Relaxed point defects in TaSr2Cu3O6 (P63/mcm)

Each is one defect in a periodic cell, named by the atoms that it adds and removes. Nearby atoms may have rearranged, and its site needn't be the most stable one. Unless it was free, the lattice is the bulk crystal's, which may come from another functional.

Cu in place of one Ta atom (Cu19O36Sr12Ta5, charge -1, atomic moments summing to 2.9 μB), loosely relaxed in r2SCAN:
72
Lattice="9.3113 5.3759 0 0 10.7518 0 0 0 11.5034" pbc="T T T"
Sr 3.05 1.764 0.019
Sr 0.003 3.523 0.022
Sr 6.257 7.14 0.004
Ta 6.213 10.763 0.005
O 2.256 3.903 1.076
O 4.798 5.366 1.069
O 2.254 6.832 1.069
O 8.429 6.892 1.083
O 5.365 9.29 1.062
O 1.769 10.737 1.088
O 7.912 10.755 1.063
O 5.36 12.232 1.063
O 8.438 14.598 1.099
Cu 8.481 6.737 2.847
Cu 1.575 10.704 2.849
Cu 8.582 14.836 2.846
Cu 2.286 3.96 2.88
Cu 4.745 5.367 2.877
Cu 2.276 6.793 2.878
Cu 5.389 9.335 2.87
Cu 7.854 10.753 2.87
Cu 5.383 12.178 2.87
O 2.254 3.902 4.695
O 4.807 5.37 4.695
O 2.247 6.848 4.696
O 8.46 6.842 4.685
O 5.355 9.28 4.688
O 1.695 10.747 4.685
O 7.913 10.755 4.687
O 5.357 12.231 4.688
O 8.462 14.658 4.678
Sr 3.099 1.791 5.737
Sr 0.002 3.579 5.734
Sr 6.209 7.168 5.745
Ta 6.208 10.753 5.746
Ta 0 -0.001 5.751
Ta 3.104 5.376 5.757
Sr 3.102 8.96 5.757
Sr 9.309 12.55 5.766
Sr 6.214 14.338 5.765
O 0.848 1.471 6.822
O 3.956 3.897 6.813
O 1.398 5.374 6.813
O 7.615 5.382 6.815
O 3.957 6.849 6.814
O 0.851 9.284 6.815
O 7.064 9.28 6.805
O 4.505 10.759 6.806
O 7.057 12.228 6.806
Cu 3.932 3.949 8.631
Cu 1.459 5.376 8.63
Cu 3.925 6.794 8.631
Cu 7.034 9.334 8.624
Cu 4.567 10.761 8.623
Cu 7.024 12.17 8.621
Cu 0.733 1.294 8.654
Cu 7.741 5.424 8.652
Cu 0.83 9.384 8.653
O 0.883 1.529 10.4
O 3.957 3.895 10.438
O 1.402 5.371 10.438
O 7.555 5.389 10.413
O 3.952 6.836 10.44
O 0.893 9.226 10.416
O 7.059 9.293 10.433
O 4.517 10.762 10.432
O 7.057 12.225 10.426
Ta 3.102 5.364 11.496
Sr 0 7.226 11.481
Sr 3.062 8.983 11.498
Cu 0.011 10.748 11.497
Sr 6.267 14.366 11.483

Ta in place of one O atom (Cu18O35Sr12Ta7, charge +1, atomic moments summing to 1.3 μB), loosely relaxed in r2SCAN:
72
Lattice="9.3113 5.3759 0 0 10.7518 0 0 0 11.5034" pbc="T T T"
Sr 0.006 3.586 0.056
Ta 9.259 5.435 0.072
Sr 6.207 7.161 0.091
Sr 6.17 14.285 0.072
Sr 3.148 12.496 0.382
O 2.229 7.072 0.907
O 5.231 9.293 0.903
O 7.967 10.886 0.887
O 2.212 3.989 1.144
O 4.762 5.376 1.117
O 8.454 6.882 1.127
O 5.436 12.189 1.143
O 8.381 14.441 1.16
Ta 1.004 8.67 1.436
Cu 5.265 9.397 2.737
Cu 7.904 10.841 2.733
Cu 2.393 6.813 2.797
Cu 2.232 4.022 2.949
Cu 4.751 5.322 2.929
Cu 8.632 6.804 2.941
Cu 1.491 10.525 2.934
Cu 5.469 12.229 2.948
Cu 8.33 14.762 3.025
O 2.375 6.84 4.63
O 5.348 9.352 4.566
O 7.909 10.729 4.565
O 4.851 5.31 4.738
O 5.371 12.345 4.747
O 2.241 3.924 4.751
O 8.539 6.931 4.759
O 1.669 10.882 4.808
O 8.345 14.818 4.837
Sr 0.029 7.239 5.494
Sr 6.226 7.214 5.645
Ta 6.23 10.774 5.65
Sr 3.099 9.013 5.693
Sr 3.109 1.838 5.808
Ta 3.132 5.408 5.76
Ta 0.019 0.097 5.888
Sr 0.004 3.648 5.868
Sr 6.227 3.637 6.008
O 7.184 12.204 6.718
O 1.402 5.511 6.782
O 4.005 6.902 6.779
O 7.013 9.324 6.78
O 4.538 10.774 6.769
O 3.909 3.949 6.914
O 0.845 9.282 6.854
O 0.862 1.538 7.01
O 7.604 5.553 6.952
Cu 6.89 12.178 8.493
Cu 1.569 5.327 8.571
Cu 4.053 6.673 8.568
Cu 7.013 9.334 8.599
Cu 4.564 10.928 8.575
Cu 3.892 3.872 8.718
Cu 0.762 9.352 8.673
Cu 0.915 1.374 8.822
Cu 7.685 5.435 8.756
O 6.832 12.259 10.302
O 1.477 5.234 10.389
O 4.094 6.66 10.381
O 7.058 9.275 10.423
O 4.483 10.955 10.4
O 0.831 9.194 10.539
O 3.907 3.791 10.55
O 7.566 5.242 10.562
Sr 9.161 12.339 10.62
O 1.062 1.36 10.663
Sr 3.301 8.92 10.741
Ta 3.135 5.313 11.494
Ta 6.185 10.769 11.483

Ta in place of one O atom (Cu18O35Sr12Ta7, charge +3), loosely relaxed in r2SCAN:
72
Lattice="9.3113 5.3759 0 0 10.7518 0 0 0 11.5034" pbc="T T T"
Ta 6.133 10.709 0.011
Sr 0.003 3.677 0.115
Sr 6.226 14.176 0.142
Sr 6.132 7.141 0.368
Sr 3.133 12.359 0.576
O 7.904 10.822 0.945
O 8.56 6.85 0.988
O 2.153 7.626 0.955
O 5.1 9.294 0.97
O 2.278 3.963 1.063
O 4.699 5.218 1.074
Ta 0.847 9.016 1.226
O 5.427 12.143 1.198
O 8.378 13.893 1.354
Cu 8.691 6.719 2.83
Cu 2.388 7.337 2.807
Cu 5.142 9.4 2.814
Cu 7.853 10.829 2.788
Cu 2.248 4.042 2.865
Cu 4.729 5.256 2.882
Cu 5.507 12.243 2.995
Cu 1.521 10.302 3.144
Cu 8.285 14.462 3.113
O 8.584 6.858 4.649
O 2.377 6.954 4.601
O 5.299 9.398 4.634
O 7.897 10.763 4.61
O 2.215 3.993 4.657
O 4.861 5.337 4.674
O 5.417 12.382 4.777
O 1.742 10.773 4.911
O 8.38 14.771 4.87
Sr 6.239 7.247 5.561
Sr 3.126 1.87 5.666
Ta 3.132 5.447 5.669
Sr 0.031 7.225 5.659
Ta 6.229 10.799 5.721
Sr 9.309 9.044 5.792
Ta 0.014 0.108 5.885
Sr 6.219 3.651 6.015
Sr 3.15 9.019 5.953
O 3.883 3.953 6.813
O 1.446 5.507 6.769
O 4.065 6.849 6.777
O 7.01 9.331 6.83
O 4.537 10.883 6.827
O 7.181 12.233 6.779
O 0.865 1.597 6.902
O 7.619 5.605 6.933
O 0.801 9.304 6.949
Cu 6.902 12.177 8.547
Cu 3.891 3.732 8.597
Cu 1.632 5.348 8.562
Cu 4.138 6.515 8.551
Cu 4.521 11.037 8.622
Cu 1.026 1.567 8.693
Cu 7.571 5.508 8.731
Cu 6.965 9.276 8.663
Cu 0.715 9.415 8.738
O 6.837 12.189 10.349
O 4.009 3.498 10.427
O 1.509 5.287 10.393
O 4.185 6.549 10.384
O 4.426 10.936 10.447
O 1.199 1.632 10.516
O 7.438 5.278 10.544
O 6.955 9.174 10.5
Sr 3.405 8.806 10.555
O 0.84 9.331 10.607
Sr 9.136 12.297 10.741
Ta 9.228 5.726 11.086
Ta 3.273 5.016 11.232

Ta in place of one O atom (Cu18O35Sr12Ta7, charge -1), loosely relaxed in r2SCAN:
72
Lattice="9.3113 5.3759 0 0 10.7518 0 0 0 11.5034" pbc="T T T"
Sr 6.226 7.102 0.015
Sr 9.306 8.867 0.027
Ta 3.085 5.302 0.063
Sr 6.185 14.243 0.106
Ta 9.284 15.949 0.216
Sr 3.13 12.47 0.289
O 8.512 13.924 0.627
O 5.324 9.238 0.919
O 7.979 10.826 0.858
O 2.146 6.936 1.038
O 4.759 5.36 1.138
O 8.414 6.841 1.083
O 5.419 12.141 1.119
O 2.187 3.919 1.166
Ta 0.774 8.389 1.653
Cu 5.253 9.392 2.743
Cu 1.655 10.546 2.706
Cu 7.978 10.909 2.718
Cu 2.399 6.624 2.902
Cu 8.588 6.854 2.911
Cu 5.43 12.202 2.929
Cu 2.199 4.001 2.974
Cu 4.733 5.347 2.952
Cu 8.755 15.159 3.172
O 5.351 9.372 4.571
O 7.907 10.75 4.561
O 2.383 6.893 4.716
O 1.651 10.932 4.727
O 5.374 12.392 4.736
O 2.237 3.98 4.778
O 4.826 5.332 4.768
O 8.55 7.033 4.754
O 8.226 14.941 4.971
Sr 9.294 12.715 5.345
Sr 6.24 7.24 5.635
Sr 3.097 9.072 5.633
Ta 6.232 10.813 5.619
Sr 3.094 1.862 5.773
Ta 3.123 5.454 5.828
Ta 0.026 0.172 5.861
Sr 9.306 9.075 5.896
Sr 6.221 3.701 6.124
O 0.895 9.318 6.735
O 7.185 12.242 6.695
O 1.373 5.556 6.804
O 4.032 6.934 6.827
O 7.001 9.355 6.763
O 4.535 10.816 6.754
O 0.892 1.575 7.04
O 3.878 3.963 6.958
O 7.624 5.685 7.021
Cu 0.911 9.476 8.533
Cu 6.819 12.142 8.456
Cu 1.576 5.27 8.578
Cu 4.002 6.75 8.628
Cu 6.991 9.317 8.579
Cu 4.512 10.849 8.574
Cu 3.872 3.887 8.766
Cu 7.709 5.505 8.821
Cu 0.908 1.364 8.876
O 0.934 9.312 10.329
O 6.805 12.215 10.261
Sr 9.183 12.429 10.347
O 1.467 5.211 10.4
O 3.962 6.705 10.443
O 7.063 9.234 10.393
O 4.475 10.844 10.399
O 3.911 3.804 10.589
O 7.556 5.217 10.616
O 1.023 1.265 10.729
Sr 3.21 8.936 11.074
Ta 6.222 10.73 11.476

Ta in place of one O atom (Cu18O35Sr12Ta7, charge -3), loosely relaxed in r2SCAN:
72
Lattice="9.3113 5.3759 0 0 10.7518 0 0 0 11.5034" pbc="T T T"
Ta 9.131 5.506 0.01
Ta 6.105 10.853 0.085
Sr 9.205 9.009 0.19
Sr 3.031 1.77 0.299
Sr 6.154 3.57 0.31
O 2.091 7.215 0.499
O 5.206 9.288 0.825
O 8.604 14.384 0.789
O 7.891 10.933 0.983
O 4.618 5.559 1.14
O 8.252 6.891 1.094
O 2.143 4.121 1.189
Ta 1.332 9.051 1.283
O 5.312 12.165 1.258
Cu 3.857 9.366 2.191
Cu 9.294 6.081 2.625
Cu 7.987 10.962 2.807
Cu 4.661 5.428 2.931
Cu 2.355 3.888 2.966
Cu 4.38 11.683 3.04
Cu 2.117 10.536 3.169
Cu 2.241 7.877 3.279
Cu 0.088 9.088 3.379
O 8.619 6.782 4.523
O 8.003 10.785 4.618
O 4.886 5.259 4.714
O 5.459 9.274 4.658
O 5.341 12.216 4.691
O 2.412 3.79 4.772
O 2.331 6.733 4.788
O 8.358 14.629 4.93
O 1.876 10.899 5.089
Sr 0.05 3.546 5.644
Sr 6.323 7.175 5.568
Ta 6.24 10.714 5.578
Ta 0.036 0.041 5.715
Ta 3.18 5.346 5.772
Sr 0.053 7.144 5.831
Sr 3.215 8.986 5.803
Sr 6.246 14.302 5.914
Sr 3.171 12.559 6.069
O 4.146 6.847 6.735
O 1.445 5.272 6.811
O 0.901 9.225 6.826
O 7.169 9.274 6.764
O 4.624 10.716 6.833
O 7.126 12.192 6.804
O 7.639 5.502 6.868
O 0.727 1.556 6.956
O 4.032 3.954 7.009
Cu 4.178 6.595 8.504
Cu 1.464 5.14 8.598
Cu 0.794 9.394 8.6
Cu 7.109 9.361 8.588
Cu 4.655 10.991 8.602
Cu 6.899 12.252 8.587
Cu 7.575 5.402 8.68
Cu 0.726 1.503 8.769
Cu 3.984 3.903 8.818
O 4.083 6.643 10.294
O 1.331 5.162 10.396
Sr 3.324 8.957 10.43
O 0.948 9.413 10.407
O 7.049 9.386 10.413
O 4.452 11.057 10.401
O 6.807 12.361 10.404
O 7.375 5.242 10.486
O 0.858 1.546 10.607
O 3.893 3.866 10.638
Sr 9.163 12.486 10.767
Ta 2.989 5.472 11.493
Sr 6.136 7.216 11.485

Ta in place of one O atom (Cu18O35Sr12Ta7, charge +2, atomic moments summing to 0.6 μB), loosely relaxed in r2SCAN:
72
Lattice="9.3113 5.3759 0 0 10.7518 0 0 0 11.5034" pbc="T T T"
Ta 6.149 10.681 0.037
Sr 0.001 3.605 0.073
Sr 6.242 14.165 0.127
Sr 6.145 7.107 0.311
Sr 3.09 12.303 0.595
O 8.559 6.783 0.903
O 2.009 7.698 0.973
O 5.128 9.254 0.988
O 7.911 10.744 0.991
O 2.267 3.957 1.063
O 4.698 5.2 1.06
O 5.433 12.124 1.208
Ta 0.84 9.212 1.272
O 8.352 13.981 1.366
Cu 8.731 6.635 2.746
Cu 2.32 7.408 2.817
Cu 5.146 9.387 2.826
Cu 7.849 10.779 2.823
Cu 2.247 4.04 2.866
Cu 4.738 5.239 2.869
Cu 5.516 12.243 3.008
Cu 8.269 14.474 3.127
Cu 1.547 10.378 3.195
O 8.615 6.845 4.578
O 2.399 6.962 4.602
O 5.3 9.417 4.649
O 7.903 10.758 4.642
O 2.226 4.002 4.661
O 4.864 5.332 4.666
O 5.435 12.391 4.796
O 8.353 14.777 4.884
O 1.791 10.813 4.964
Sr 6.251 7.242 5.503
Sr 0.038 7.234 5.62
Sr 3.142 1.894 5.696
Ta 3.139 5.467 5.668
Ta 6.234 10.806 5.748
Sr 0.007 3.67 5.784
Ta 0.02 0.123 5.853
Sr 6.229 3.665 6.043
Sr 3.148 9.025 5.964
O 3.892 3.974 6.822
O 1.449 5.521 6.766
O 4.086 6.853 6.786
O 7.008 9.31 6.828
O 4.547 10.89 6.85
O 7.198 12.231 6.803
O 0.837 1.62 6.891
O 7.616 5.649 6.89
O 0.789 9.288 6.878
Cu 3.88 3.749 8.603
Cu 1.605 5.36 8.564
Cu 4.124 6.552 8.574
Cu 4.552 11.028 8.65
Cu 6.986 12.14 8.585
Cu 1.026 1.608 8.677
Cu 7.525 5.524 8.68
Cu 6.964 9.252 8.661
Cu 0.7 9.377 8.661
O 4.008 3.485 10.421
O 1.503 5.259 10.393
O 4.117 6.575 10.409
O 6.913 12.148 10.389
O 1.225 1.652 10.492
O 7.389 5.268 10.486
O 6.963 9.159 10.495
O 0.776 9.269 10.496
O 4.463 10.93 10.466
Sr 3.325 8.849 10.652
Ta 9.239 5.671 10.961
Sr 9.2 12.293 10.958
Ta 3.265 4.996 11.235

Ta in place of one O atom (Cu18O35Sr12Ta7, charge +4, atomic moments summing to 0.8 μB), loosely relaxed in r2SCAN:
72
Lattice="9.3113 5.3759 0 0 10.7518 0 0 0 11.5034" pbc="T T T"
Sr 9.301 9.093 0.188
Sr 6.201 14.223 0.161
Sr 6.129 7.182 0.37
Sr 3.155 12.433 0.46
O 2.255 7.365 0.932
O 5.102 9.339 0.941
O 7.923 10.943 0.894
O 2.278 3.983 1.079
O 4.702 5.28 1.09
O 8.531 6.848 1.111
O 5.414 12.181 1.175
Ta 1.008 8.782 1.301
O 8.455 14.083 1.269
Cu 7.856 10.876 2.743
Cu 2.413 7.001 2.771
Cu 5.199 9.417 2.782
Cu 2.25 4.032 2.88
Cu 4.704 5.286 2.897
Cu 8.609 6.778 2.939
Cu 1.487 10.528 2.938
Cu 5.47 12.236 2.971
Cu 8.374 14.521 3.08
O 2.311 6.883 4.58
O 5.326 9.361 4.601
O 7.886 10.766 4.574
O 2.207 3.952 4.67
O 4.841 5.346 4.687
O 8.523 6.862 4.742
O 1.66 10.767 4.773
O 5.38 12.346 4.752
O 8.428 14.73 4.851
Sr 3.105 1.836 5.688
Ta 3.114 5.403 5.69
Sr 0.024 7.197 5.718
Sr 6.209 7.232 5.663
Ta 6.219 10.777 5.691
Sr 3.118 9.002 5.812
Sr 9.29 9.031 5.798
Ta 0.013 0.075 5.91
Sr 6.205 3.629 5.945
O 3.89 3.934 6.82
O 1.432 5.459 6.786
O 3.985 6.866 6.756
O 7.006 9.344 6.84
O 4.51 10.825 6.786
O 7.14 12.228 6.751
O 0.877 1.547 6.926
O 7.618 5.516 6.953
O 0.846 9.34 7.026
Cu 4.106 6.523 8.52
Cu 6.831 12.207 8.511
Cu 3.902 3.762 8.612
Cu 1.632 5.32 8.575
Cu 4.507 11.034 8.58
Cu 0.939 1.487 8.73
Cu 6.979 9.31 8.674
Cu 7.688 5.435 8.758
Cu 0.809 9.501 8.839
O 6.797 12.26 10.318
O 1.488 5.29 10.407
O 4.226 6.546 10.351
O 4.437 10.972 10.411
O 3.982 3.589 10.451
Sr 3.484 8.816 10.507
O 6.984 9.219 10.516
O 1.052 1.606 10.561
O 7.541 5.289 10.583
Sr 9.113 12.332 10.572
O 0.972 9.331 10.78
Ta 3.243 5.104 11.28
Ta 9.243 5.68 11.306
Ta 6.141 10.768 11.49

Ta in place of one O atom (Cu18O35Sr12Ta7, charge -2, atomic moments summing to 0.6 μB), loosely relaxed in r2SCAN:
72
Lattice="9.3113 5.3759 0 0 10.7518 0 0 0 11.5034" pbc="T T T"
Ta 6.108 10.851 0.068
Sr 9.203 9.026 0.214
Sr 3.027 1.774 0.313
Sr 6.143 3.558 0.347
O 2.086 7.226 0.488
O 5.212 9.272 0.8
O 8.626 14.384 0.814
O 7.884 10.953 0.987
O 4.609 5.566 1.14
O 8.247 6.871 1.07
O 2.146 4.119 1.186
Ta 1.312 9.068 1.251
O 5.292 12.146 1.266
Cu 3.87 9.401 2.152
Cu 0.025 0.729 2.584
Cu 7.955 10.952 2.812
Cu 4.662 5.412 2.926
Cu 2.345 3.895 2.962
Cu 4.488 11.678 3.039
Cu 2.136 10.52 3.162
Cu 2.206 7.875 3.259
Cu 0.104 9.128 3.388
O 8.64 6.758 4.52
O 7.984 10.8 4.619
O 4.887 5.257 4.707
O 5.435 9.274 4.666
O 5.316 12.214 4.715
O 2.407 3.789 4.762
O 2.337 6.743 4.773
O 8.384 14.636 4.935
O 1.852 10.874 5.068
Sr 0.045 3.557 5.623
Sr 6.319 7.173 5.558
Ta 6.228 10.707 5.598
Ta 0.03 0.055 5.76
Ta 3.181 5.344 5.763
Sr 3.203 8.976 5.83
Sr 0.049 7.143 5.867
Sr 6.243 14.299 5.897
Sr 3.157 12.558 6.069
O 4.143 6.841 6.731
O 1.449 5.274 6.803
O 7.167 9.276 6.764
O 4.609 10.71 6.846
O 7.116 12.193 6.813
O 7.626 5.505 6.883
O 0.896 9.237 6.872
O 0.725 1.57 6.966
O 4.029 3.951 7
Cu 4.179 6.561 8.495
Cu 1.464 5.131 8.592
Cu 0.83 9.436 8.641
Cu 7.126 9.371 8.588
Cu 4.634 11.009 8.609
Cu 6.88 12.266 8.593
Cu 7.578 5.385 8.689
Cu 0.719 1.509 8.775
Cu 3.978 3.882 8.811
O 4.095 6.619 10.284
O 1.327 5.162 10.393
Sr 3.376 8.921 10.408
O 1.001 9.438 10.448
O 7.058 9.395 10.414
O 4.44 11.058 10.408
O 6.796 12.369 10.411
O 7.369 5.192 10.493
O 0.865 1.556 10.613
O 3.888 3.856 10.638
Sr 9.162 12.485 10.741
Ta 2.989 5.464 11.481
Ta 9.114 5.531 11.453
Sr 6.132 7.206 11.477

Ta in place of one Sr atom (Cu18O36Sr11Ta7, charge +3), loosely relaxed in r2SCAN:
72
Lattice="9.3113 5.3759 0 0 10.7518 0 0 0 11.5034" pbc="T T T"
Sr 6.189 3.583 0.07
Ta 9.286 8.957 0.105
Sr 3.083 8.955 0.306
O 1.738 3.741 1.013
O 2.099 6.72 1.046
O 8.543 7.357 1.011
O 5.515 9.227 1.041
O 8.275 10.404 1.012
O 1.636 10.931 1.034
O 4.549 5.275 1.083
O 5.531 12.065 1.068
O 8.481 14.905 1.068
Cu 8.501 7.105 2.846
Cu 8.069 10.557 2.848
Cu 1.969 3.84 2.851
Cu 4.598 5.326 2.914
Cu 2.101 6.658 2.875
Cu 5.565 9.248 2.87
Cu 1.592 10.968 2.862
Cu 5.47 12.081 2.898
Cu 8.501 14.839 2.897
O 8.427 6.852 4.648
O 7.9 10.756 4.649
O 2.236 3.89 4.652
O 4.768 5.369 4.716
O 2.169 6.792 4.676
O 5.419 9.242 4.672
O 1.669 10.837 4.664
O 5.353 12.205 4.702
O 8.45 14.672 4.701
Sr 3.086 8.961 5.606
Ta 9.289 5.41 5.746
Sr 9.287 8.955 5.727
Sr 6.191 3.579 5.772
Ta 3.056 5.354 5.76
Sr 6.182 7.158 5.824
Ta 6.221 10.734 5.752
Sr 3.1 12.533 5.815
Sr 9.288 12.556 5.817
O 3.869 6.87 6.8
O 0.883 9.324 6.788
O 4.503 10.683 6.793
O 0.803 1.492 6.863
O 3.915 3.911 6.859
O 1.378 5.335 6.87
O 7.616 5.382 6.854
O 7.076 9.294 6.87
O 7.038 12.196 6.859
Cu 3.725 6.774 8.603
Cu 0.876 9.493 8.591
Cu 4.653 10.602 8.596
Cu 0.69 1.686 8.664
Cu 3.8 3.953 8.67
Cu 1.263 5.139 8.671
Cu 7.709 5.464 8.666
Cu 7.302 9.292 8.671
Cu 7.06 12.073 8.672
O 3.715 6.826 10.439
O 0.926 9.465 10.429
O 4.603 10.569 10.434
O 0.669 1.938 10.503
O 3.858 3.85 10.503
O 1.057 4.997 10.51
O 7.582 5.464 10.497
O 7.519 9.181 10.509
O 7.12 12.184 10.502
Ta 0.016 0.078 11.418
Ta 2.999 5.36 11.438
Ta 6.239 10.678 11.424
Sr 6.137 7.134 11.472
Sr 3.132 12.508 11.457
Sr 9.294 12.597 11.464

Ta in place of one Sr atom (Cu18O36Sr11Ta7, charge +2, atomic moments summing to 0.8 μB), loosely relaxed in r2SCAN:
72
Lattice="9.3113 5.3759 0 0 10.7518 0 0 0 11.5034" pbc="T T T"
Ta 9.287 8.958 0.038
Sr 6.149 7.131 0.075
Sr 3.136 12.521 0.07
Sr 9.28 12.594 0.078
Sr 3.082 8.954 0.158
O 1.823 3.772 0.983
O 8.538 7.268 0.983
O 5.437 9.254 1.046
O 8.201 10.455 0.984
O 1.648 10.849 1.044
O 4.574 5.246 1.085
O 2.158 6.768 1.051
O 5.551 12.102 1.082
O 8.44 14.905 1.086
Cu 1.999 3.852 2.832
Cu 8.524 7.082 2.831
Cu 8.041 10.561 2.831
Cu 4.613 5.3 2.911
Cu 2.144 6.698 2.875
Cu 5.491 9.287 2.87
Cu 1.596 10.883 2.868
Cu 5.485 12.116 2.908
Cu 8.471 14.841 2.912
O 2.229 3.901 4.645
O 8.448 6.853 4.643
O 7.892 10.743 4.644
O 4.772 5.356 4.717
O 2.181 6.803 4.682
O 5.398 9.253 4.678
O 1.673 10.813 4.676
O 5.361 12.222 4.715
O 8.436 14.67 4.717
Sr 3.084 8.955 5.645
Sr 9.293 8.958 5.736
Sr 6.189 3.583 5.801
Ta 3.054 5.352 5.757
Ta 9.291 5.412 5.751
Sr 6.18 7.157 5.786
Ta 6.222 10.734 5.752
Sr 3.096 12.536 5.785
Sr 9.291 12.551 5.789
O 3.904 3.899 6.848
O 7.61 5.402 6.847
O 3.89 6.859 6.793
O 0.866 9.31 6.788
O 4.499 10.704 6.785
O 7.057 12.194 6.848
O 0.807 1.488 6.863
O 1.382 5.341 6.866
O 7.069 9.29 6.859
Cu 3.764 6.756 8.599
Cu 0.836 9.463 8.595
Cu 4.647 10.649 8.59
Cu 0.728 1.658 8.677
Cu 3.798 3.931 8.662
Cu 1.266 5.188 8.68
Cu 7.689 5.479 8.661
Cu 7.257 9.271 8.672
Cu 7.083 12.082 8.662
O 3.756 6.789 10.431
O 0.869 9.447 10.428
O 4.619 10.625 10.424
O 0.75 1.847 10.526
O 3.859 3.84 10.489
O 1.096 5.112 10.53
O 7.574 5.469 10.487
O 7.404 9.16 10.523
O 7.13 12.188 10.488
Ta 0.001 0.095 11.441
Ta 6.26 10.683 11.445
Sr 6.189 3.582 11.493
Ta 2.989 5.339 11.454

Ta in place of one Cu atom (Cu17O36Sr12Ta7, charge +4), loosely relaxed in r2SCAN:
72
Lattice="9.3113 5.3759 0 0 10.7518 0 0 0 11.5034" pbc="T T T"
Sr 6.197 7.218 0.133
Sr 3.145 1.839 0.265
O 2.195 4.003 1.081
O 4.808 5.363 1.068
O 8.569 6.828 1.088
O 2.284 6.983 1.078
O 5.327 9.368 1.065
O 7.928 10.762 1.069
O 5.451 12.302 1.086
O 1.619 10.575 1.387
O 8.681 14.674 1.469
Cu 2.196 4.104 2.876
Cu 4.775 5.342 2.874
Cu 8.609 6.787 2.878
Cu 2.191 7.13 2.876
Cu 5.324 9.388 2.876
Ta 0.74 9.73 2.879
Cu 7.899 10.891 2.876
Cu 5.59 12.32 2.876
Cu 7.783 13.401 2.871
O 8.684 14.677 4.291
O 1.621 10.576 4.369
O 2.194 4.001 4.671
O 4.807 5.362 4.68
O 8.569 6.822 4.668
O 2.282 6.983 4.673
O 5.325 9.367 4.687
O 7.927 10.759 4.683
O 5.448 12.3 4.666
Sr 3.142 1.836 5.49
Sr 6.197 7.217 5.616
Sr 6.151 3.589 5.847
Ta 3.12 5.411 5.751
Sr 0.019 7.146 5.771
Ta 6.223 10.783 5.792
Ta 0.02 0.051 5.859
Sr 0.024 3.646 5.854
Sr 3.18 8.981 5.938
O 0.99 1.408 6.782
O 3.884 3.895 6.792
O 7.653 5.364 6.783
O 1.429 5.458 6.815
O 4.025 6.845 6.809
O 0.836 9.283 6.781
O 7.035 9.284 6.808
O 4.509 10.906 6.801
O 7.103 12.258 6.816
Cu 1.002 1.302 8.634
Cu 3.829 3.93 8.626
Cu 7.759 5.335 8.634
Cu 1.487 5.481 8.626
Cu 4.002 6.79 8.627
Cu 0.781 9.348 8.632
Cu 6.997 9.35 8.627
Cu 4.561 10.958 8.629
Cu 7.079 12.199 8.626
O 1.429 5.457 10.438
O 4.023 6.847 10.444
O 7.035 9.285 10.447
O 7.104 12.257 10.436
O 0.992 1.41 10.484
O 3.88 3.895 10.459
O 7.654 5.364 10.484
O 0.836 9.284 10.483
O 4.508 10.907 10.456
Sr 3.181 8.982 11.321
Ta 0.022 0.053 11.407
Sr 0.025 3.648 11.402
Sr 6.146 3.589 11.402
Ta 3.119 5.413 11.502
Sr 0.02 7.145 11.483
Ta 6.224 10.784 11.463

Ta in place of one Cu atom (Cu17O36Sr12Ta7, charge +3, atomic moments summing to 0.8 μB), loosely relaxed in r2SCAN:
72
Lattice="9.3113 5.3759 0 0 10.7518 0 0 0 11.5034" pbc="T T T"
Ta 3.121 5.409 0.001
Sr 0.03 7.164 0.003
Sr 6.206 7.208 0.142
Sr 3.146 1.84 0.242
O 2.208 3.979 1.076
O 4.816 5.351 1.067
O 2.307 6.922 1.059
O 8.549 6.86 1.067
O 5.339 9.365 1.066
O 7.927 10.767 1.067
O 5.449 12.294 1.082
O 1.604 10.606 1.364
O 8.648 14.697 1.449
Cu 2.213 4.045 2.877
Cu 4.786 5.31 2.875
Cu 8.556 6.876 2.878
Cu 2.146 7.175 2.875
Cu 5.347 9.379 2.877
Ta 0.693 9.793 2.879
Cu 7.907 10.897 2.877
Cu 5.592 12.321 2.876
Cu 7.787 13.416 2.87
O 8.649 14.699 4.309
O 1.605 10.607 4.389
O 2.208 3.977 4.677
O 4.815 5.352 4.683
O 2.308 6.922 4.691
O 8.547 6.858 4.689
O 5.339 9.363 4.687
O 7.927 10.764 4.686
O 5.447 12.291 4.67
Sr 3.146 1.837 5.514
Sr 6.204 7.206 5.613
Sr 0.03 7.162 5.746
Ta -0.001 0.063 5.833
Sr 0.025 3.639 5.832
Sr 6.17 3.599 5.831
Ta 3.121 5.409 5.75
Ta 6.227 10.78 5.799
Sr 3.17 8.972 5.89
O 0.984 1.412 6.782
O 3.906 3.877 6.797
O 1.426 5.444 6.817
O 7.642 5.367 6.785
O 4.03 6.846 6.811
O 0.836 9.3 6.778
O 7.042 9.283 6.81
O 4.508 10.887 6.802
O 7.111 12.257 6.816
Cu 0.993 1.311 8.63
Cu 3.852 3.902 8.627
Cu 7.75 5.34 8.631
Cu 1.491 5.462 8.628
Cu 4.012 6.784 8.628
Cu 0.785 9.355 8.629
Cu 7.001 9.353 8.629
Cu 4.563 10.947 8.629
Cu 7.086 12.198 8.626
O 1.425 5.443 10.439
O 4.032 6.847 10.445
O 7.042 9.283 10.448
O 7.111 12.256 10.437
O 0.984 1.411 10.478
O 3.903 3.877 10.458
O 7.641 5.368 10.476
O 0.835 9.301 10.48
O 4.508 10.888 10.457
Ta -0.001 0.064 11.427
Sr 0.025 3.639 11.425
Sr 6.169 3.598 11.419
Sr 3.17 8.972 11.366
Ta 6.227 10.781 11.457
